Relaxed point defects in Zr2Hf4N5 (C2/m)

Each is one defect in a periodic cell, named by the atoms that it adds and removes. Nearby atoms may have rearranged, and its site needn't be the most stable one. Unless it was free, the lattice is the bulk crystal's, which may come from another functional.

Cu in place of one Hf atom (CuHf23N30Zr12), relaxed in r2SCAN:
66
Lattice="0 9.6535 0 6.5019 -4.8267 5.2586 3.685 0 -10.48" pbc="T T T"
Cu 4.335 1.068 -9.614
Zr 4.604 4.787 -9.133
Hf 4.641 8.004 -9.138
N 2.782 4.823 -7.859
N 2.774 8.001 -7.861
N 5.583 -0.021 -7.794
N 5.576 3.24 -7.815
N 5.557 6.481 -7.847
Zr 3.754 0.025 -6.6
Hf 6.411 1.682 -6.597
Hf 3.698 3.168 -6.593
Hf 3.687 6.478 -6.558
Hf 6.461 -1.674 -6.531
Zr 6.527 4.861 -6.514
N 7.444 -3.168 -5.19
N 4.627 1.638 -5.234
N 1.856 3.192 -5.236
N 7.41 3.186 -5.222
N 1.852 6.473 -5.236
N 4.624 8.033 -5.229
Hf 8.426 -1.666 -3.883
Zr 5.546 0.006 -3.897
Hf 2.797 1.66 -3.906
Hf 8.37 1.655 -3.902
Hf 5.582 3.195 -3.908
Zr 2.745 4.834 -3.904
Zr 8.313 4.84 -3.881
Hf 5.589 6.479 -3.892
Hf 2.807 8.015 -3.911
N 6.502 -1.659 -2.599
N 3.715 0.011 -2.614
N 0.922 1.675 -2.599
N 6.509 1.664 -2.622
N 3.706 3.162 -2.604
N 6.494 4.837 -2.584
N 3.702 6.5 -2.608
N 0.925 7.996 -2.62
N 9.224 -3.16 -2.534
Hf 7.355 -3.168 -1.275
Hf 4.608 -1.638 -1.308
Zr 1.896 0.014 -1.324
Zr 7.467 -0.002 -1.307
Hf 4.647 1.653 -1.338
Hf 1.823 3.168 -1.282
Hf 7.398 3.177 -1.306
Zr 4.655 4.83 -1.31
Hf 1.819 6.481 -1.317
N 5.549 -3.181 0.035
N 2.824 1.652 -0.015
N 5.555 3.199 0.017
N 0.003 6.46 0.001
N 2.775 8.031 0.014
Zr 3.627 0.042 1.347
Hf 6.515 1.658 1.335
Hf 3.696 3.172 1.339
Hf 3.739 6.485 1.35
Hf 6.512 -1.632 1.358
Zr 6.471 4.833 1.359
N 4.632 -1.642 2.646
N 7.417 0.005 2.646
N 4.619 1.682 2.625
N 4.629 4.838 2.63
Hf 5.564 -3.158 3.949
Zr 5.588 0.041 3.899
Hf 5.536 3.197 3.919
N 6.486 -1.581 5.24

Cu in place of one Zr atom (CuHf24N30Zr11), relaxed in r2SCAN:
66
Lattice="0 9.6535 0 6.5019 -4.8267 5.2586 3.685 0 -10.48" pbc="T T T"
Zr 4.578 4.827 -9.15
Hf 4.647 1.617 -9.13
Hf 4.647 8.037 -9.13
N 5.586 0 -7.887
N 5.539 3.152 -7.855
N 2.774 4.827 -7.853
N 5.539 6.501 -7.855
Hf 6.418 -1.612 -6.571
Hf 6.418 1.612 -6.571
Hf 3.681 3.128 -6.577
Zr 6.505 4.827 -6.555
Hf 3.681 6.525 -6.577
Cu 3.075 0 -6.092
N 7.412 -3.181 -5.228
N 4.647 1.66 -5.227
N 1.866 3.179 -5.25
N 7.412 3.181 -5.228
N 1.866 6.474 -5.25
N 4.647 7.994 -5.227
Hf 8.344 -1.612 -3.933
Zr 5.53 0 -3.934
Hf 2.824 1.65 -3.92
Hf 8.344 1.612 -3.933
Hf 5.604 3.204 -3.9
Zr 2.76 4.827 -3.91
Zr 8.339 4.827 -3.877
Hf 5.604 6.45 -3.9
Hf 2.824 8.004 -3.92
N 9.267 -3.14 -2.648
N 6.491 -1.667 -2.622
N 3.706 0 -2.643
N 0.931 1.661 -2.617
N 6.491 1.667 -2.622
N 9.267 3.14 -2.648
N 3.715 3.162 -2.62
N 0.937 4.827 -2.624
N 6.528 4.827 -2.588
N 3.715 6.491 -2.62
N 0.931 7.993 -2.617
Hf 7.411 -3.173 -1.328
Hf 4.627 -1.645 -1.325
Zr 1.894 0 -1.334
Zr 7.457 0 -1.325
Hf 4.627 1.645 -1.325
Hf 1.836 3.181 -1.322
Hf 7.411 3.173 -1.328
Zr 4.684 4.827 -1.321
Hf 1.836 6.472 -1.322
N 5.574 -3.196 0.011
N 2.787 1.633 0
N 0.002 3.176 -0.001
N 5.574 3.196 0.011
N 0.002 6.477 -0.001
N 2.787 8.02 0
Hf 6.536 -1.648 1.332
Zr 3.736 0 1.293
Hf 6.536 1.648 1.332
Hf 3.736 3.17 1.335
Zr 6.469 4.827 1.348
Hf 3.736 6.484 1.335
N 4.642 -1.654 2.627
N 4.642 1.654 2.627
N 4.645 4.827 2.626
Hf 5.546 -3.175 3.927
Zr 5.615 0 3.91
Hf 5.546 3.175 3.927

Cu in place of one N atom (CuHf24N29Zr12), relaxed in r2SCAN:
66
Lattice="0 9.6535 0 6.5019 -4.8267 5.2586 3.685 0 -10.48" pbc="T T T"
Hf 4.639 1.65 -9.155
Zr 4.688 4.829 -9.248
Hf 4.639 8.008 -9.155
N 5.554 0.002 -7.859
N 2.768 1.614 -7.859
N 5.572 3.153 -7.865
Cu 2.768 4.829 -7.859
N 5.572 6.505 -7.865
N 2.768 8.043 -7.859
Hf 6.468 -1.632 -6.566
Zr 3.728 0.002 -6.563
Hf 6.468 1.636 -6.566
Zr 6.481 4.829 -6.578
Hf 3.707 3.057 -6.489
Hf 3.707 6.6 -6.488
N 7.373 3.231 -5.257
N 7.373 6.427 -5.257
N 4.664 -1.595 -5.201
N 4.664 1.6 -5.201
Hf 8.331 -1.77 -3.97
Hf 8.331 1.774 -3.97
Zr 5.554 0.002 -3.88
Hf 2.797 1.637 -3.901
Hf 5.569 3.195 -3.893
Zr 2.769 4.829 -3.938
Zr 8.308 4.829 -3.895
Hf 5.568 6.462 -3.892
Hf 2.797 8.021 -3.901
N 6.464 -1.674 -2.594
N 3.729 0.002 -2.604
N 0.925 1.665 -2.619
N 6.464 1.679 -2.594
N 3.707 3.163 -2.609
N 0.925 4.829 -2.619
N 6.484 4.828 -2.6
N 3.707 6.494 -2.608
N 0.925 7.993 -2.619
Hf 7.399 -3.176 -1.304
Hf 4.598 -1.659 -1.301
Zr 1.885 0.002 -1.323
Hf 4.598 1.663 -1.301
Hf 1.84 3.178 -1.342
Hf 7.399 3.181 -1.304
Zr 4.666 4.829 -1.316
Hf 1.84 6.48 -1.342
Zr 7.351 0.002 -1.211
N 5.572 -3.192 0.013
N 2.78 1.635 0.008
N 0.026 3.172 -0.031
N 5.572 3.196 0.012
N 0.026 6.486 -0.03
N 2.779 8.022 0.009
N 8.325 -1.654 0.052
N 8.325 1.658 0.052
Zr 3.688 0.002 1.336
Hf 3.753 3.168 1.324
Zr 6.466 4.829 1.345
Hf 3.753 6.49 1.323
Hf 6.512 -1.65 1.363
Hf 6.512 1.654 1.363
N 4.645 -1.663 2.63
N 4.645 1.668 2.63
N 4.624 4.829 2.626
Hf 5.555 -3.19 3.922
Hf 5.555 3.194 3.922
Zr 5.583 0.002 3.96
